Relaxed point defects in Be3Ti (P63/mmc)

Each is one defect in a periodic cell, named by the atoms that it adds and removes. Nearby atoms may have rearranged, and its site needn't be the most stable one. Unless it was free, the lattice is the bulk crystal's, which may come from another functional.

One Ti vacancy (Be54Ti17), relaxed in r2SCAN:
71
Lattice="7.6127 -4.3952 -3.7063 0 8.7904 -3.7063 7.6127 4.3952 3.7063" pbc="T T T"
Be 7.613 3.353 -6.507
Be 6.349 5.206 -6.513
Be 8.876 5.206 -6.513
Ti 7.613 1.583 -4.776
Be 7.613 5.91 -4.723
Be 6.486 3.838 -4.64
Be 8.74 3.838 -4.64
Ti 5.021 5.829 -4.551
Ti 10.204 5.829 -4.551
Be 5.146 -1.5 -2.807
Be 10.08 -1.5 -2.807
Be 4.173 0.521 -2.801
Be 11.053 0.521 -2.801
Be 6.41 0.689 -2.807
Be 8.816 0.689 -2.807
Ti 5.056 2.925 -2.784
Ti 10.169 2.925 -2.784
Be 7.613 3.042 -2.789
Be 2.503 3.096 -2.796
Be 12.722 3.096 -2.796
Be 1.395 5.015 -2.796
Be 3.634 5.028 -2.757
Be 11.592 5.028 -2.757
Be 13.83 5.015 -2.796
Be 6.48 5.054 -2.758
Be 8.745 5.054 -2.758
Ti 2.524 7.312 -2.784
Ti 12.702 7.312 -2.784
Be 5.079 7.48 -2.758
Be 10.146 7.48 -2.758
Be 6.212 9.442 -2.758
Be 9.014 9.442 -2.758
Be 3.903 9.467 -2.789
Be 11.322 9.467 -2.789
Ti 7.613 7.325 -2.709
Ti 2.64 1.406 -1.07
Ti 12.585 1.406 -1.07
Be 6.387 -0.757 -1.017
Be 8.838 -0.757 -1.017
Be 4.029 -0.697 -0.934
Be 11.196 -0.697 -0.934
Be 5.156 1.254 -0.934
Be 10.069 1.254 -0.934
Be 1.217 3.633 -0.865
Be 14.008 3.633 -0.865
Be 3.572 3.701 -0.931
Be 6.47 3.735 -0.932
Be 8.755 3.735 -0.932
Be 11.653 3.701 -0.931
Be 2.454 5.639 -0.931
Be 12.772 5.639 -0.931
Be 7.613 5.679 -0.935
Ti 5.015 5.826 -0.889
Ti 10.21 5.826 -0.889
Be 3.932 8.131 -0.932
Be 6.187 8.148 -0.935
Be 9.038 8.148 -0.935
Be 11.294 8.131 -0.932
Be 5.074 10.11 -0.932
Be 10.151 10.11 -0.932
Ti 7.613 10.325 -0.889
Ti 7.613 1.527 -0.844
Ti 7.613 7.325 0.835
Ti 5.08 2.949 0.922
Ti 10.145 2.949 0.922
Be 7.613 3.13 0.95
Be 6.505 5.075 0.91
Be 8.721 5.075 0.91
Be 6.494 3.846 2.775
Be 8.731 3.846 2.775
Be 7.613 5.919 2.841

One Be vacancy (Be53Ti18), relaxed in r2SCAN:
71
Lattice="7.6127 -4.3952 -3.7063 0 8.7904 -3.7063 7.6127 4.3952 3.7063" pbc="T T T"
Be 7.623 3.1 -6.507
Be 8.653 4.987 -6.489
Be 6.385 5.105 -6.528
Ti 10.142 5.936 -4.802
Ti 7.552 1.503 -4.687
Be 8.787 3.74 -4.626
Be 6.495 3.793 -4.639
Be 7.599 5.724 -4.644
Ti 5.07 5.858 -4.629
Ti 7.681 -1.458 -2.777
Be 5.11 -1.362 -2.813
Be 10.557 -0.155 -2.782
Be 6.241 0.622 -2.778
Be 8.748 0.817 -2.786
Ti 5.112 2.913 -2.784
Ti 10.182 2.877 -2.778
Be 2.563 3.052 -2.759
Be 7.66 3.079 -2.778
Be 12.701 3.205 -2.783
Be 13.819 5.04 -2.801
Be 1.395 5.061 -2.795
Be 3.717 5.053 -2.76
Be 8.81 5.052 -2.812
Be 11.465 5.109 -2.821
Ti 2.538 7.317 -2.771
Ti 7.661 7.327 -2.799
Ti 12.728 7.306 -2.774
Be 10.198 7.442 -2.8
Be 4.04 9.354 -2.774
Be 6.247 9.385 -2.767
Be 9.022 9.448 -2.765
Be 11.347 9.432 -2.798
Be 3.9 0.664 -2.749
Be 6.453 5.088 -2.749
Be 5.101 7.39 -2.735
Ti 12.617 1.436 -1.101
Be 3.733 3.71 -1.02
Be 3.925 -0.665 -0.927
Be 6.214 -0.681 -0.927
Be 9.046 -0.58 -0.928
Be 5.062 1.3 -0.92
Be 10.105 1.263 -0.928
Ti 7.571 1.492 -0.873
Be 11.534 3.747 -0.937
Be 13.844 3.709 -0.92
Be 1.411 3.816 -0.935
Be 6.486 3.762 -0.921
Be 8.776 3.753 -0.927
Be 2.48 5.674 -0.934
Be 7.616 5.732 -0.928
Be 12.655 5.67 -0.933
Ti 10.153 5.872 -0.924
Be 3.916 8.132 -0.918
Be 6.227 8.1 -0.935
Be 9.019 8.131 -0.924
Be 11.305 8.128 -0.923
Be 5.063 10.089 -0.933
Be 10.16 10.107 -0.924
Ti 7.615 10.259 -0.934
Be 11.36 -0.693 -0.841
Ti 2.551 1.548 -0.753
Ti 5.01 5.81 -0.75
Ti 5.131 2.903 0.92
Ti 10.176 2.897 0.91
Be 7.687 3.089 0.939
Be 6.613 5.017 0.932
Ti 7.626 7.336 0.937
Be 8.84 5.079 0.97
Be 8.788 3.75 2.772
Be 6.486 3.763 2.774
Be 7.605 5.736 2.789
